Relaxed structures: amorphous As36Te40Se24

A learned potential made each cell by melting and quenching, and DFT then relaxed it at 0 K.

A cell of the glass, with its volume free (36 As, 24 Se and 40 Te atoms), relaxed in r2SCAN+rVV10:
100
Lattice="14.7947 0 0 0 14.7947 0 0 0 14.7947" pbc="T T T"
As 14.256 9.516 0.148
Se 4.156 11.013 0.098
Te 2.383 14.497 0.101
Se 9.603 12.657 0.256
Te 5.956 14.28 0.483
Te 9.89 4.561 0.862
Se 9.882 7.114 1.085
As 8.463 14.548 1.275
As 6.289 5.651 1.383
As 4.705 9.013 1.35
Te 2.818 3.172 1.806
As 2.83 5.814 1.938
Te 6.179 3 2
Te 0.006 3.252 2.208
Se 13.446 6.661 2.188
Te 0.719 14.727 2.314
Se 11.266 9.814 2.558
Se 2.672 9.252 2.727
Se 6.431 9.988 2.737
As 0.704 12.112 2.837
Te 10.813 1.917 2.882
As 11.302 7.434 3.023
Se 4.846 6.23 3.257
Se 13.193 12.574 3.445
As 4.964 11.77 3.463
As 5.914 0.091 4.051
As 12.728 10.403 4.364
Te 10.412 14.458 4.473
As 6.178 3.53 4.594
Te 11.684 3.874 4.626
Se 3.662 0.662 4.748
Te 1.776 5.691 4.66
As 3.554 10.199 4.774
Te 8.739 6.185 4.915
As 0.454 7.884 4.934
As 3.723 3.025 4.989
Se 6.242 12.777 5.239
Se 14.315 0.455 5.348
Te 1.682 11.979 5.279
Se 7.227 1.545 5.402
Te 8.69 10.162 5.737
Te 12.965 7.02 5.978
Te 6.389 7.396 5.987
Te 0.211 2.761 6.111
Te 11.071 11.342 6.305
As 12.205 14.518 6.41
Te 9.815 3.806 6.626
As 8.784 7.873 6.971
As 1.335 8.528 7.253
Se 3.917 3.45 7.415
Se 2.669 0.142 7.796
As 3.101 6.769 7.795
Te 11.308 1.635 7.94
As 1.912 2.388 8.197
As 14.12 7.541 8.336
Te 4.678 8.881 8.31
As 13.997 10.796 8.499
As 0.339 5.358 8.788
Se 6.507 5.501 8.926
Se 3.099 11.88 8.884
Te 14.092 13.339 9.089
As 5.186 13.095 9.319
Te 7.441 0.945 9.415
Te 9.518 13.93 9.462
As 6.733 7.813 9.609
As 1.824 13.819 9.738
Se 11.945 10.289 9.756
As 6.551 11.042 9.873
As 2.119 6.477 10.111
Te 13.525 1.948 10.383
Te 13.157 4.67 10.396
Te 10.61 7.546 10.395
Te 0.727 9.795 10.457
As 4.948 2.757 10.751
Te 8.84 3.063 10.817
As 6.667 4.5 11.124
Te 8.462 12.132 11.322
Te 2.895 4.294 11.479
As 13.058 9.028 11.479
As 4.906 10.647 11.709
Te 5.38 7.721 11.919
Te 4.43 13.489 11.883
Te 0.726 1.316 12.292
Te 9.552 5.888 12.259
As 13.826 14.129 12.723
As 6.569 0.089 12.768
Se 5.248 2.107 13.07
Se 12.839 10.624 13.316
Te 11.672 4.339 13.536
As 10.649 14.218 13.515
Te 0.934 12.529 13.623
Te 7.294 8.642 13.68
Te 1.654 8.769 13.657
As 6.291 11.106 13.692
Te 0.719 6.058 13.953
Se 9.143 1.223 14.264
Se 14.258 3.395 14.54
Se 4.545 5.695 14.616
Se 12.641 0.007 14.718
As 13.242 7.217 14.663

A cell of the glass, with its volume free (36 As, 24 Se and 40 Te atoms), relaxed in r2SCAN+rVV10:
100
Lattice="14.653 0 0 0 14.653 0 0 0 14.653" pbc="T T T"
Se 6.058 3.324 0.016
As 10.397 6.768 0.005
Te 7.434 9.556 0.228
Te 5.105 12.624 0.347
As 1.729 12.311 0.389
Se 7.981 0.482 0.495
As 9.466 13.187 0.476
Te 11.198 10.201 0.614
Te 4.16 1.778 0.963
Te 11.782 14.257 1.294
As 2.391 7.172 1.378
Se 14.486 11.155 1.358
Te 1.456 0.004 1.587
Se 4.501 6.044 1.699
As 8.616 6.885 1.696
As 3.423 11.49 2.034
As 6.675 13.943 2.181
Se 1.02 4.176 2.603
Se 8.476 12.426 2.585
As 8.624 4.614 2.693
Se 12.187 3.853 2.782
Se 13.927 7.262 3.402
Te 10.053 8.255 3.355
As 3.295 13.586 3.376
Te 2.32 8.219 3.794
Se 4.923 8.539 3.766
Te 11.682 13.833 4.006
As 13.927 4.905 4.118
Te 12.032 11.141 4.123
As 2.805 4.427 4.229
Te 7.081 2.016 4.257
As 9.745 1.91 4.432
As 10.421 4.339 4.366
Te 6.98 5.473 4.488
Se 3.506 2.115 4.568
Se 1.491 12.785 4.773
Te 5.55 12.306 4.93
As 12.711 8.072 5.358
Te 8.267 7.805 5.463
Te 14.569 0.756 5.694
As 5.345 9.832 5.746
As 7.604 0.175 6.164
As 1.377 4.342 6.34
Te 9.257 12.152 6.292
Se 12.322 6.071 6.531
As 2.155 1.927 6.578
Se 14.633 8.842 6.671
Se 3.115 9.939 6.713
As 2.816 12.339 6.797
As 9.641 1.42 6.909
Te 12.902 2.663 6.959
Te 11.893 12.247 7.143
Se 3.249 5.437 7.4
As 8.861 3.715 7.453
Te 5.631 0.639 7.869
Te 7.157 6.473 8.105
Te 7.969 10.388 8.153
Se 0.822 11.835 8.173
Te 6.391 3.59 8.33
Te 11.191 7.877 8.456
As 13.319 9.519 8.559
As 14.647 2.472 8.926
Te 5.268 7.976 9.401
Te 0.138 4.978 9.641
As 6.582 13.428 9.604
Te 11.564 13.713 9.592
Te 10.31 3.896 9.714
As 2.804 4.969 9.723
As 0.646 13.689 9.71
Te 3.152 2.298 9.831
Te 4.468 11.841 9.872
As 0.084 8.163 10.136
Te 9.845 9.947 10.062
As 13.453 12.267 10.752
Se 13.558 1.568 10.861
Te 8.646 1.774 11.024
Te 8.653 5.997 10.969
Se 1.275 9.878 11.379
Te 2.723 13.299 11.407
Te 12.653 7.708 11.685
Se 4.837 2.453 11.818
Te 6.347 8.024 11.988
Se 7.922 12.195 12.094
Te 6.46 14.454 12.055
Te 10.62 0.582 12.541
As 14.195 3.303 12.463
Se 12.01 4.323 12.65
As 1.92 7.981 12.725
As 6.182 10.653 12.843
Se 13.373 13.033 13.026
As 2.93 1.998 13.32
Te 2.433 4.56 13.447
Te 8.82 4.981 13.539
As 9.641 8.91 13.557
As 13.468 10.661 13.885
Te 14.27 7.365 13.963
As 4.905 5.365 14.086
As 11.323 2.613 14.229
Se 13.644 1.939 14.408
Se 3.129 9.022 14.553

A cell of the glass, with its volume free (36 As, 24 Se and 40 Te atoms), relaxed in r2SCAN+rVV10:
100
Lattice="14.7096 0 0 0 14.7096 0 0 0 14.7096" pbc="T T T"
Te 2.591 10.214 0.187
Te 7.595 9.019 0.257
As 9.867 13.155 0.294
Te 13.512 7.708 0.527
Se 0.333 0.936 0.606
As 4.016 6.082 0.639
Te 4.262 1.369 1.119
Te 7.593 4.788 1.283
Se 11.538 9.057 1.272
Te 14.305 11.886 1.32
As 1.876 2.606 1.373
Te 9.252 7.22 1.568
Te 9.087 0.62 1.653
Se 5.968 10.007 1.955
Te 3.557 13.541 2.014
Se 11.964 4.666 2.31
As 7.696 11.584 2.664
Se 12.914 13.514 2.723
Se 3.018 5.367 2.766
As 0.186 0.185 2.933
As 11.896 2.365 3.034
As 4.8 3.875 3.4
Te 0.906 10.581 3.451
Se 14.226 7.113 3.636
Te 7.996 3.413 3.67
As 6.617 13.486 3.878
Se 14.078 2.164 4.086
As 12.722 8.904 4.22
Te 9.145 14.086 4.193
As 12.587 5.487 4.513
Te 8.565 10.237 4.76
Se 3.554 2.374 4.852
Se 11.007 7.249 4.919
As 6.385 8.833 4.995
Te 10.526 2.932 5.285
Te 4.562 10.672 5.521
Te 0.812 12.401 5.455
As 5.708 1.487 5.639
As 5.431 5.061 5.592
As 7.765 6.021 5.747
Se 11.688 11.952 5.896
As 6.323 12.543 6.163
Te 3.514 6.68 6.316
Se 13.925 9.013 6.38
Te 12.298 1.144 6.772
Se 4.704 14.322 6.829
Se 7.213 7.977 7.127
As 13.676 11.278 7.063
Se 1.152 1.044 7.312
Se 0.263 4.781 7.259
As 5.645 3.357 7.391
Te 8.235 0.438 7.649
Te 8.136 4.271 7.678
As 10.042 11.966 7.657
As 2.565 4.827 7.97
As 14.461 2.692 8.488
Se 10.111 9.781 8.696
As 10.549 0.91 8.793
As 2.975 1.554 8.83
As 1.379 11.709 8.933
Te 10.864 6.388 9.121
Te 1.9 9.118 9.072
Te 13.435 7.686 9.274
Te 5.692 9.782 9.542
Te 13.453 13.905 9.487
As 10.919 13.292 9.632
Se 3.515 12.567 9.66
Te 6.98 12.289 9.777
As 12.163 10.092 9.947
Se 2.455 6.196 9.977
Te 6.798 0.956 10.11
Te 5.069 6.335 10.05
Se 1.621 2.945 10.256
Te 11.967 4.119 10.306
As 2.426 14.55 10.498
Te 7.849 7.606 11.216
Te 14.701 12.003 11.174
As 14.251 6.791 11.629
Te 7.921 3.279 11.75
Te 13.534 1.709 11.922
Te 8.506 11.478 11.941
Te 2.28 9.506 11.995
Te 4.331 0.673 12.14
As 4.938 9.797 12.052
As 11.064 0.685 12.193
As 5.502 7.399 12.412
Te 11.389 9.41 12.36
As 12.238 5.604 12.461
As 13.886 8.913 12.866
Te 8.799 5.763 13.03
As 4.789 12.885 12.96
As 8.288 13.766 13.176
Te 9.732 2.4 13.716
As 2.153 3.653 13.792
Te 13.517 3.718 13.876
Se 11.861 13.947 13.912
Se 4.606 4.048 14.218
Se 1.826 6.006 14.249
As 2.634 12.772 14.376
Se 6.37 13.427 14.666

A cell of the glass, with its volume free (36 As, 24 Se and 40 Te atoms), relaxed in r2SCAN+rVV10:
100
Lattice="14.7423 0 0 0 14.7423 0 0 0 14.7423" pbc="T T T"
Se 12.237 6.728 0.047
Te 6.162 4.93 0.372
As 7.089 10.837 0.434
Te 6.487 7.677 0.573
As 9.89 6.854 0.701
As 12.563 13.505 1.127
Se 8.335 14.289 1.159
As 11.549 1.042 1.318
Te 3.01 1.875 1.364
Se 13.643 2.285 1.505
As 8.933 12.019 1.698
Te 4.451 14.238 1.99
Se 1.506 7.04 2.141
As 12.081 9.3 2.215
As 14.72 13.743 2.343
Se 9.76 8.606 2.356
Te 10.987 4.22 2.549
As 3.073 5.323 2.718
Se 6.227 2.665 2.985
As 14.264 6.009 3.132
Te 5.169 6.891 3.178
Se 3.288 10.366 3.235
Te 14.608 11.384 3.542
Se 11.064 0.653 3.654
Te 8.797 5.408 3.753
As 14.155 2.508 3.871
Te 5.451 11.973 3.918
Se 13.135 7.98 3.977
Te 11.896 11.162 4.074
As 5.522 0.666 4.156
Te 7.689 13.951 4.368
As 14.206 0.096 4.535
Se 6.924 9.923 4.519
As 11.793 2.748 4.617
As 3.466 8.474 4.594
As 7.737 3.266 4.785
Se 1.874 14.551 4.8
Se 2.745 2.945 5.101
As 2.734 5.351 5.221
Se 0.403 5.856 5.386
As 5.493 8.735 6.059
Se 6.53 4.741 6.283
As 10.826 6.395 6.375
Se 8.997 8.018 6.607
Te 0.936 9.364 6.721
As 2.752 11.308 6.994
Te 8.838 11.678 7.119
As 2.012 0.118 7.174
Se 4.381 14.356 7.183
Te 14.204 2.888 7.254
Te 11.7 14.376 7.313
As 2.102 2.614 7.384
As 5.555 2.898 7.483
Se 12.711 7.44 7.459
Se 4.75 10.225 7.802
Te 7.821 1.636 7.937
As 14.543 12.847 8.275
Te 10.584 4.724 8.44
As 9.701 9.505 8.375
As 2.124 5.964 8.489
Te 4.683 6.52 8.899
Te 12.993 10.786 8.901
As 9.79 13.442 8.851
As 12.563 1.422 9.063
Te 0.901 8.208 9.246
As 12.831 5.855 9.261
Te 2.037 11.909 9.461
As 4.495 13.655 9.488
As 5.113 4.067 9.718
Se 7.746 9.1 9.869
Te 6.887 0.223 10.115
Te 14.438 14.656 10.146
Se 3.165 0.628 10.55
Se 1.661 4.679 10.476
Se 7.255 4.669 10.569
Te 11.172 11.958 10.581
Te 11.204 7.199 10.906
As 7.913 11.127 11.134
Te 10.789 0.998 11.502
Te 11.193 3.687 11.91
As 1.164 6.523 11.918
Se 5.627 11.213 11.916
As 7.453 2.746 12.043
As 4.563 0.547 12.51
Te 13.87 2.936 12.618
Te 3.56 7.417 12.606
Te 12.602 8.449 12.907
Se 5.213 2.804 13
Te 14.687 11.548 13.078
Te 8.563 7.589 13.175
Te 8.14 14.146 13.299
As 8.708 10.234 13.422
Te 13.491 13.982 13.435
Te 2.201 0.697 13.78
As 5.969 12.637 13.841
Te 0.453 4.921 13.941
Te 2.605 11.81 13.955
Te 8.673 4.129 14.066
Te 2.634 9.109 14.575
Te 10.784 11.439 14.609

A cell of the glass, with its volume free (36 As, 24 Se and 40 Te atoms), relaxed in r2SCAN+rVV10:
100
Lattice="14.6474 0 0 0 14.6474 0 0 0 14.6474" pbc="T T T"
Te 8.499 4.884 0.167
Te 9.536 7.47 0.434
Te 5.914 14.601 0.398
Te 11.658 1.536 0.641
As 7.942 1.642 0.671
As 9.628 14.493 0.761
Te 4.564 4.506 0.95
As 5.795 10.976 0.926
Te 13.752 7.836 0.962
As 11.822 6.007 1.075
Te 0.638 2.68 1.178
Te 5.787 8.351 1.243
As 13.409 12.585 1.533
As 3.316 8.593 2.137
Te 2.633 5.963 2.287
Te 2.19 12.09 2.291
As 8.326 4.892 2.864
As 3.886 0.994 3.137
Se 13.19 10.71 3.091
Te 7.785 2.283 3.208
Se 12.297 14.025 3.157
Te 1.28 1.141 3.433
Te 13.686 4.609 3.375
As 4.289 13.164 3.527
Se 6.093 5.426 3.669
Te 10.547 8.934 3.665
As 7.57 11.419 3.657
Te 11.323 3.288 3.79
As 7.255 13.78 4.426
Se 3.662 9.052 4.501
As 9.901 11.378 4.522
As 1.243 9.293 4.566
As 13.21 6.836 4.721
As 6.48 7.673 4.663
As 12.604 12.299 4.84
Te 9.02 7.276 5.31
Te 4.859 1.967 5.367
Se 0.904 7.038 5.393
Se 9.447 14.178 5.356
Te 0.485 12.925 5.599
Se 1.707 3.969 5.723
As 6.764 10.662 5.903
Te 3.758 12.826 6.054
As 11.477 3.568 6.428
As 2.544 1.864 6.623
Se 12.039 5.904 6.608
As 9.148 10.467 6.712
As 0.894 10.561 6.719
As 6.331 12.976 6.653
Se 13.23 9.789 6.922
Te 13.729 2.296 6.965
Te 5.87 6.87 7.127
Se 12.142 0.271 7.597
Se 8.642 1.895 7.579
As 2.466 5.163 7.705
Te 9.459 12.811 7.878
Te 4.108 8.7 8.116
Te 8.004 4.229 8.394
As 13.738 13.395 8.599
Se 3.195 3.048 8.687
As 0.141 5.407 8.682
Te 11.075 8.187 9.303
As 13.27 9.563 9.35
Te 5.696 10.684 9.277
Se 0.533 0.444 9.628
As 8.172 9.602 9.557
Te 0.669 7.826 9.691
Te 10.341 4.584 9.784
As 2.555 13.775 9.78
Te 8.837 0.754 9.888
Se 9.053 11.609 10.405
Se 1.589 11.67 10.599
Se 12.45 12.662 10.571
Te 5.927 0.568 10.76
Se 7.061 6.582 10.832
Te 0.691 4.097 10.89
Se 12.177 2.122 11.291
As 9.85 2.666 11.515
Te 3.723 7.407 11.601
Se 3.304 0.332 11.7
As 4.663 4.18 11.69
As 7.89 8.625 11.832
As 14.477 12.655 11.938
Te 13.75 6.095 12.117
Te 10.439 8.054 12.167
Se 6.401 2.589 12.252
As 5.721 6.129 12.793
Se 9.31 14.144 13.043
As 12.557 0.508 13.062
As 7.088 13.047 13.174
Te 13.952 10.444 13.315
Te 4.399 11.207 13.286
Te 0.479 1.225 13.483
Se 3.153 3.763 13.543
Te 2.192 8.395 13.629
Se 12.24 4.66 13.799
As 0.834 6.262 14.404
Te 11.694 11.607 14.374
Te 2.691 13.112 14.423
Se 7.964 11.188 14.582

A cell of the glass, with its volume free (36 As, 24 Se and 40 Te atoms), relaxed in r2SCAN+rVV10:
100
Lattice="14.7316 0 0 0 14.7316 0 0 0 14.7316" pbc="T T T"
As 12.106 1.564 0.024
As 3.509 6.482 0.21
As 13.152 10.402 0.179
Te 6.155 6.52 0.444
Se 0.808 1.612 0.633
Se 8.635 0.664 0.906
As 13.704 3.17 1.044
Se 9.755 9.272 1.007
Te 1.418 12.579 1.083
Te 7.72 11.022 1.175
As 12.238 14.1 1.223
As 10.226 2.43 1.4
As 4.335 2.915 1.4
Te 5.814 13.605 1.535
As 11.352 10.877 1.822
Se 6.233 4.324 1.905
Se 0.64 6.929 2.457
Te 3.752 9.709 2.566
Te 0.539 14.726 2.613
Se 2.552 3.94 2.671
Te 12.679 6.921 3.029
Te 3.737 12.465 2.956
As 11.068 1.292 3.429
Te 9.769 6.313 3.541
Te 13.132 2.955 3.614
Te 12.569 9.59 3.777
As 6.902 1.699 3.88
Te 7.749 10.936 3.935
As 8.615 13.413 3.995
Se 3.79 6.634 4.133
Se 6.817 7.77 4.149
As 1.446 6.905 4.656
As 2.643 2.925 4.786
As 4.662 8.758 4.825
As 6.453 14.239 4.933
Te 9.201 2.303 5.098
Se 1.153 12.079 5.208
As 13.589 12.906 5.395
Te 5.376 3.379 5.499
As 9.735 8.684 5.645
Se 1.186 4.631 5.671
As 10.382 5.295 5.863
Se 13.872 0.39 6.065
Te 9.98 13.032 6.255
As 7.551 7.709 6.472
Se 8.142 5.427 6.817
Se 11.249 7.291 6.911
Te 4.148 11.848 6.95
As 2.056 13.484 6.919
As 7.275 0.143 7.17
Se 13.327 9.716 7.348
Te 8.884 10.736 7.318
Te 4.951 1.357 7.451
Te 1.149 9.243 7.659
As 13.094 12.076 7.69
Te 3.783 7.077 8.016
Se 11.087 1.411 8.418
Te 0.346 2.138 8.562
As 1.896 5.271 8.648
Te 5.815 13.172 8.683
Te 14.579 6.922 8.772
As 13.209 0.349 9.042
Te 0.62 12.486 8.997
Se 7.316 3.669 9.462
As 9.692 14.646 9.702
Te 3.201 9.098 9.796
Te 9.883 7.213 10.083
Te 3.912 3.12 10.245
Se 7.189 9.306 10.158
Se 13.323 4.682 10.258
As 10.972 10.892 10.263
Te 9.506 4.506 10.706
Se 11.348 13.256 10.869
Se 2.35 5.021 11.049
Te 2.671 0.749 11.054
As 6.951 1.963 11.142
As 0.055 2.786 11.146
Se 13.038 10.065 11.212
As 5.462 10.535 11.302
Se 13.221 1.023 11.473
Se 9.257 1.301 11.658
Te 2.41 11.937 11.849
As 12.859 6.382 11.963
As 8.479 8.437 11.985
As 9.838 10.483 12.473
Te 6.63 12.593 12.516
As 7.584 5.354 12.618
As 3.513 7.583 12.664
As 11.831 9.219 13.174
Se 6.976 3.128 13.273
Te 11.509 4.531 13.264
Te 1.246 8.837 13.258
Te 4.105 0.618 13.462
Te 5.252 9.321 13.65
As 4.202 12.725 13.664
Te 14.681 6.441 13.881
Te 3.223 4.042 14.048
Te 13.598 12.879 14.004
Te 9.432 5.928 14.425
Te 10.138 13.701 14.393
